Relaxed structures: amorphous C69N13Si11O7 at 3.003 g/cm³

A learned potential made each cell by melting and quenching, and DFT then relaxed it at 0 K.

A cell of the glass, at a fixed density (C67N12O7Si11), relaxed in r2SCAN+rVV10:
97
Lattice="9.1684 0 0 0 9.1684 0 0 0 9.1684" pbc="T T T"
C 5.825 6.414 0.072
C 1.063 0.378 0.236
C 4.176 4.345 0.197
Si 0.487 6.047 0.271
C 3.746 8.273 0.312
C 8.843 0.128 0.528
C 4.398 5.915 0.473
N 6.446 3.456 0.563
C 2.846 2.037 0.824
Si 2.544 3.94 0.984
C 4.357 1.978 1.063
C 5.059 3.406 1.102
C 1.982 0.914 1.228
N 8.352 5.365 1.171
C 6.128 0.321 1.415
O 9.041 2.747 1.424
Si 7.826 3.795 1.535
Si 6.903 6.249 1.523
O 1.082 6.931 1.486
C 3.965 8.569 1.623
N 8.425 0.172 1.859
C 4.753 0.716 1.887
C 4.188 6.094 2.001
C 7.125 0.134 2.357
C 4.921 4.075 2.444
Si 0.027 1.515 2.48
C 5.559 5.532 2.474
C 1.657 0.902 2.574
C 3.504 4.755 2.604
O 7.709 7.092 2.63
C 3.945 7.494 2.592
Si 0.057 6.443 2.727
O 7.456 3.941 3.077
C 4.647 0.949 3.358
O 0.592 5.061 3.462
C 2.207 1.43 3.704
C 6.923 9.136 3.811
Si 6.034 3.796 3.895
C 5.729 5.751 3.914
C 4.03 7.438 3.964
C 3.566 1.267 4.112
N 9.044 2.007 4.08
C 0.539 7.487 4.095
C 3.365 4.981 4.188
C 5.776 0.732 4.28
C 1.225 2.185 4.438
C 4.355 6.089 4.458
C 6.469 2.137 4.58
N 1.649 7.033 4.745
Si 1.578 5.115 4.778
C 7.969 2.124 4.922
C 9.098 8.427 4.858
C 7.729 8.848 4.922
C 6.416 6.361 5.037
N 1.627 3.26 5.11
C 3.854 3.903 5.065
C 4.332 8.011 5.379
C 3.939 1.166 5.538
C 5.026 0.181 5.566
C 2.915 3.12 5.595
N 7.566 6.148 5.592
C 5.182 3.865 5.742
C 5.08 6.68 5.699
C 1.833 7.771 5.831
C 5.972 2.691 5.863
N 0.795 8.637 5.91
C 8.115 2.137 6.266
C 7.261 8.954 6.342
C 3.483 2.068 6.422
O 1.182 5.221 6.405
C 3.102 7.915 6.575
C 5.917 0.053 6.742
C 0.186 1.742 6.939
C 6.847 2.436 6.888
C 4.909 6.109 7.044
C 0.421 0.183 7.083
C 5.106 4.578 7.068
Si 7.792 6.173 7.269
C 8.168 9.002 7.407
C 3.659 6.804 7.511
N 0.954 2.522 7.575
Si 0.677 4.199 7.588
C 2.814 9.027 7.573
C 3.877 2.531 7.745
N 8.152 4.571 7.758
Si 6.676 3.743 8.031
C 4.217 3.839 7.982
N 6.119 6.521 7.963
C 1.523 0.071 8.069
C 5.462 0.106 8.078
O 9.038 6.85 8.151
C 3.961 0.195 8.475
C 7.79 0.014 8.741
C 3.786 1.64 8.892
C 3.643 6.957 8.874
N 1.441 4.724 9.057
C 6.416 0.143 9.151

A cell of the glass, at a fixed density (C71N14O7Si11), relaxed in r2SCAN+rVV10:
103
Lattice="9.3322 0 0 0 9.3322 0 0 0 9.3322" pbc="T T T"
C 2.255 7.109 0.468
C 2.585 4.681 0.776
N 8.85 1.179 0.851
C 2.452 2.282 0.989
C 2.991 0.01 1.113
Si 5.716 3.203 1.142
C 7.278 8.237 1.106
C 1.803 5.863 1.209
N 8.462 5.889 1.168
C 8.39 7.163 1.232
C 1.922 3.567 1.27
C 0.341 5.257 1.26
C 0.2 8.133 1.327
O 5.131 4.68 1.381
C 8.482 9.284 1.541
C 0.565 3.92 1.551
C 2.689 8.017 1.611
C 2.411 1.088 1.744
O 7.191 3.229 1.677
Si 8.648 2.667 1.757
O 4.936 2.013 1.855
C 6.302 8.232 2.287
C 1.351 7.916 2.36
C 1.433 6.46 2.619
Si 5.299 5.601 2.67
C 3.69 7.784 2.677
C 5.149 7.407 2.776
C 8.065 0.208 3.025
C 1.951 0.863 3.104
O 6.84 5.398 3.069
C 6.833 8.985 3.324
Si 4.617 2.121 3.426
N 8.821 2.345 3.455
O 4.044 5.188 3.629
C 1.698 8.777 3.588
C 0.84 5.944 3.714
N 3.053 2.798 3.815
C 8.661 1.137 3.921
C 3.109 8.115 3.856
C 2.065 1.846 4.048
O 5.797 3.099 3.979
N 1.142 4.657 4.11
N 4.65 0.634 4.165
Si 2.852 4.402 4.344
Si 7.593 5.715 4.446
N 9.088 6.608 4.38
C 5.323 7.552 4.414
C 5.782 9.075 4.479
Si 0.005 3.475 4.692
C 0.741 8.834 4.696
C 3.948 7.585 4.896
C 9.193 7.837 4.975
C 0.145 0.786 5.209
N 7.911 4.245 5.158
C 1.188 1.991 5.281
C 6.273 6.678 5.334
Si 6.047 3.563 5.536
N 5.855 0.103 5.922
Si 4.342 0.999 5.869
N 8.293 8.194 5.936
N 4.465 2.685 6.142
C 3.603 7.04 6.075
C 3.03 4.667 6.198
C 5.589 5.419 6.159
C 7.266 7.305 6.322
C 8.641 0.3 6.472
C 1.998 2.166 6.598
C 4.116 5.716 6.611
N 6.902 2.59 6.696
C 2.448 7.504 6.712
C 3.299 3.239 6.751
Si 6.944 0.92 6.92
C 1.805 5.174 6.855
C 2.771 0.781 6.965
C 2.027 8.763 7.05
C 1.617 6.466 7.217
N 0.903 4.266 7.346
C 7.515 6.385 7.336
C 0.999 2.878 7.493
C 6.389 5.436 7.521
C 9.276 0.251 7.847
C 8.745 6.137 7.883
Si 6.829 3.657 8.015
C 9.11 4.748 7.985
C 0.535 7.028 8.01
C 0.871 8.534 8.01
C 9.249 2.537 8.28
C 3.272 3.38 8.267
C 4.032 5.783 8.302
C 3.29 1.005 8.374
C 5.484 6.176 8.445
N 6.709 0.327 8.514
C 8.489 3.694 8.599
C 5.547 7.543 8.702
C 9.079 1.231 8.806
O 5.696 2.95 8.912
C 3.355 4.594 8.914
C 3.372 6.973 8.857
C 4.215 8.033 8.857
C 2.973 2.228 9.016
C 6.587 8.527 9.073
C 3.655 9.316 9.219
C 1.009 7.805 9.298

A cell of the glass, at a fixed density (C67N12O7Si11), relaxed in r2SCAN+rVV10:
97
Lattice="9.1684 0 0 0 9.1684 0 0 0 9.1684" pbc="T T T"
O 1.936 6.71 0.081
O 2.987 4.513 0.298
C 5.032 7.815 0.312
C 6.504 7.996 0.409
C 6.746 6.381 0.501
C 5.799 3.665 0.568
C 7.615 1.716 0.842
C 5.04 2.49 0.771
C 0.568 9.167 0.751
C 8.539 2.873 0.869
Si 0.466 6.336 0.882
N 9.045 7.974 1.228
C 2.682 1.117 1.276
C 6.472 4.227 1.631
C 4.614 7.501 1.609
C 1.408 0.644 1.732
Si 2.8 5.338 1.669
C 6.903 5.606 1.7
C 6.661 8.64 1.774
N 0.113 2.955 1.944
C 4.85 1.856 1.975
C 7.106 1.002 2.105
N 3.549 6.863 2.074
C 3.698 1.157 2.236
N 1.175 5.529 2.211
C 8.056 8.256 2.343
N 5.453 8.132 2.465
C 6.431 3.379 2.743
Si 1.21 3.886 2.785
N 3.047 4.061 2.816
N 8.093 0.38 2.94
C 5.975 1.972 2.904
C 7.467 5.96 2.998
C 1.266 0.446 3.128
C 8.071 7.174 3.321
C 3.616 0.369 3.379
C 4.74 8.595 3.628
Si 3.27 7.333 3.732
C 9.143 0.702 3.846
C 2.353 0.013 3.914
C 6.46 3.981 3.924
C 7.35 5.021 4.057
Si 3.899 4.279 4.222
N 0.955 3.126 4.315
C 9.105 2.164 4.423
O 1.981 6.548 4.391
C 5.593 1.966 4.454
N 4.281 6.009 4.502
C 8.507 7.423 4.6
C 5.511 8.78 4.81
C 5.513 3.41 4.865
C 8.974 8.818 5.038
C 5.428 6.356 5.181
C 8.069 5.044 5.257
C 5.485 0.93 5.351
C 5.893 7.633 5.438
C 8.262 2.464 5.452
O 2.81 4.328 5.473
C 8.53 6.31 5.494
Si 2.715 6.054 5.83
Si 1.659 8.898 5.791
Si 1.15 3.852 5.954
C 8.106 0.123 6.152
C 8.397 3.792 6.157
C 5.566 4.079 6.184
C 5.797 5.472 6.212
O 2.967 7.789 6.158
O 2.176 1.192 6.302
C 7.895 1.446 6.369
N 1.194 5.6 6.674
C 0.08 6.451 6.689
C 5.224 0.981 6.776
C 6.371 7.667 6.809
C 7.728 8.324 7.223
C 6.187 6.257 7.279
C 5.37 3.5 7.398
C 9.032 7.541 7.447
N 1.753 3.303 7.489
O 3.333 5.926 7.451
C 5.514 8.849 7.534
C 7.708 1.996 7.649
C 4.954 2.103 7.566
C 1.042 8.411 7.621
C 8.143 3.36 7.658
Si 1.896 1.669 7.859
Si 2.741 7.525 7.951
Si 1.874 4.845 8.267
C 4.407 8.253 8.388
C 6.896 8.974 8.414
C 5.758 4.301 8.53
C 6.287 5.656 8.516
C 0.871 0.29 8.602
C 7.363 1.195 8.758
C 4.368 1.922 8.875
C 8.628 3.808 8.893
N 0.237 4.965 9.007
C 3.135 1.355 9.118

A cell of the glass, at a fixed density (C71N14O7Si11), relaxed in r2SCAN+rVV10:
103
Lattice="9.3322 0 0 0 9.3322 0 0 0 9.3322" pbc="T T T"
C 4.002 2.159 0.076
C 0.278 8.123 0.139
C 1.601 7.351 0.246
C 8.929 3.435 0.251
C 0.162 0.324 0.522
C 4.538 3.401 0.705
C 2.642 0.308 0.842
C 3.838 0.878 0.8
C 1.428 1.099 0.821
C 8.564 7.402 0.845
C 0.642 5.262 1.148
C 7.378 8.09 1.063
C 4.967 0.127 1.156
C 3.348 5.968 1.213
C 2.554 8.257 1.16
C 6.163 0.964 1.265
C 8.732 6.107 1.328
C 1.766 6.186 1.284
C 3.767 7.432 1.252
C 7.366 0.147 1.416
C 4.98 8.067 1.358
C 6.255 7.407 1.509
C 8.555 0.737 1.572
C 8.864 3.339 1.771
C 7.67 5.479 1.915
N 4.853 3.519 2.003
C 0.77 4.144 2.234
C 6.522 6.22 2.162
C 1.205 1.704 2.266
N 7.744 4.154 2.322
C 8.987 1.914 2.359
C 1.77 3.042 2.414
C 1.794 8.094 2.47
Si 4.271 5.129 2.624
C 1.415 6.804 2.555
Si 5.741 2.123 2.734
N 5.702 5.806 3.175
N 1.699 0.926 3.393
N 2.695 3.09 3.352
C 1.322 8.937 3.413
C 0.744 4.782 3.639
C 0.736 6.238 3.605
N 4.715 1.102 3.685
C 8.517 1.842 3.825
C 7.633 4.027 3.769
C 7.156 2.579 3.944
N 3.374 5.599 3.946
O 4.404 7.908 3.926
N 7.055 8.7 3.953
Si 3.141 1.558 4.187
N 0.474 8.463 4.397
Si 5.505 9.003 4.35
C 9.038 4.175 4.524
Si 8.339 0.145 4.586
Si 2.483 4.353 4.579
Si 6.282 4.994 4.567
C 0.384 7.084 4.661
C 9.238 2.707 4.819
C 5.24 3.53 4.928
Si 3.636 6.911 4.944
C 6.262 2.594 5.156
N 3.987 3.373 5.379
O 2.579 7.959 5.574
C 9.135 5.026 5.763
N 2.996 1.298 5.914
C 0.131 6.389 5.902
O 6.779 5.535 6.02
O 5.459 8.938 5.985
C 9.244 2.215 6.072
N 2.195 5.06 6.057
O 4.537 6.535 6.249
C 8.552 0.865 6.296
C 6.205 1.914 6.377
C 3.744 2.493 6.507
Si 2.686 9.115 6.703
C 7.289 1.291 6.977
C 9.082 4.393 7.015
C 5.043 2.084 7.144
Si 5.091 7.832 7.074
C 9.324 3.066 7.223
C 2.596 4.623 7.198
C 9.231 0.193 7.438
C 0.391 6.707 7.43
C 2.977 3.312 7.504
N 1.223 9.089 7.503
Si 6.9 5.732 7.659
O 3.826 8.582 7.793
O 6.366 7.287 7.911
C 0.167 8.141 7.928
C 8.879 5.443 8.034
C 2.691 5.635 8.216
C 1.766 6.638 8.26
C 7.379 1.154 8.354
C 5.119 1.837 8.474
N 5.974 4.624 8.537
C 8.839 1.01 8.632
C 0.106 2.43 8.578
C 2.724 2.611 8.709
C 6.28 1.43 9.14
C 1.524 2.159 9.105
C 4.812 4.545 9.088
C 3.679 5.465 9.186
C 9.316 4.719 9.276

A cell of the glass, at a fixed density (C71N14O7Si11), relaxed in r2SCAN+rVV10:
103
Lattice="9.3322 0 0 0 9.3322 0 0 0 9.3322" pbc="T T T"
C 6.8 3.166 0.05
N 0.852 4.443 0.314
Si 3.642 6.923 0.337
N 1.931 7.003 0.334
C 0.056 1.936 0.431
C 6.65 4.694 0.357
C 3.833 9.006 0.461
C 5.503 2.564 0.571
C 8.877 4.247 0.565
C 7.959 8.984 0.599
C 8.207 2.832 0.769
N 9.257 8.588 0.808
N 7.984 5.215 0.865
N 5.376 6.825 0.89
C 5.184 9.254 0.865
N 3.437 5.217 1.025
C 2.524 1.697 1.211
C 2.796 0.188 1.33
Si 1.792 5.601 1.264
C 1.061 2.005 1.393
Si 5.084 5.169 1.431
C 7.234 8.775 1.724
C 5.516 2.71 1.963
C 5.906 8.982 2.053
Si 8.291 6.209 2.24
C 0.045 8.535 2.224
C 7.964 3 2.272
C 3.169 2.162 2.5
N 0.608 5.832 2.494
C 2.437 8.974 2.521
C 6.66 3.347 2.615
C 0.889 2.419 2.7
C 8.043 8.051 2.682
C 4.496 2.332 2.897
C 1.095 8.861 2.975
C 9.079 3.069 3.118
N 5.032 4.976 3.152
N 3.213 6.945 3.186
C 2.112 2.235 3.421
C 5.792 8.627 3.445
N 7.187 5.686 3.458
C 6.307 4.485 3.583
C 3.233 8.294 3.602
Si 0.849 5.272 4.043
C 7.207 8.083 3.988
Si 3.743 5.648 4.055
C 4.631 8.561 4.161
C 4.822 2.245 4.29
N 9.199 3.885 4.266
O 2.36 4.753 4.257
C 6.959 6.642 4.416
C 1.047 8.805 4.411
C 2.372 2.014 4.737
C 2.344 8.623 4.823
C 6.143 2.513 4.92
C 6.447 3.918 4.955
O 0.136 6.307 5.103
C 7.868 8.888 5.07
C 9.189 9.222 5.121
C 3.748 2.043 5.172
O 4.209 5.655 5.627
C 4.519 8.578 5.577
C 6.695 6.247 5.713
Si 0.077 3.253 5.805
C 1.435 1.887 5.869
C 0.112 1.025 6.043
C 6.878 1.679 5.97
N 8.308 2.022 5.95
C 6.769 4.788 5.978
C 3.158 8.72 5.967
C 7.033 0.121 6.209
C 5.703 8.578 6.535
C 3.78 1.997 6.574
Si 0.44 6.095 6.681
O 1.975 6.546 6.685
C 6.36 7.152 6.76
C 2.436 1.592 6.99
N 0.38 4.42 6.973
Si 3.342 5.77 6.958
C 6.17 2.2 7.172
C 6.921 4.398 7.336
C 2.627 9.27 7.276
C 7.941 0.107 7.528
C 0.105 0.574 7.472
C 4.799 2.117 7.523
O 2.941 4.364 7.612
N 1.246 8.906 7.646
C 5.056 8.994 7.832
C 6.894 3.127 7.919
O 9.101 6.842 7.954
Si 1.511 3.846 8.139
O 4.022 6.581 8.108
C 6.436 6.651 8.066
C 1.971 2.049 8.275
C 6.655 5.312 8.328
C 3.756 9.108 8.281
C 0.552 1.63 8.494
C 7.341 9.286 8.718
Si 0.774 7.812 8.844
C 4.414 2.321 8.952
C 5.946 8.916 8.965
C 6.06 7.379 9.212
C 3.056 2.142 9.265
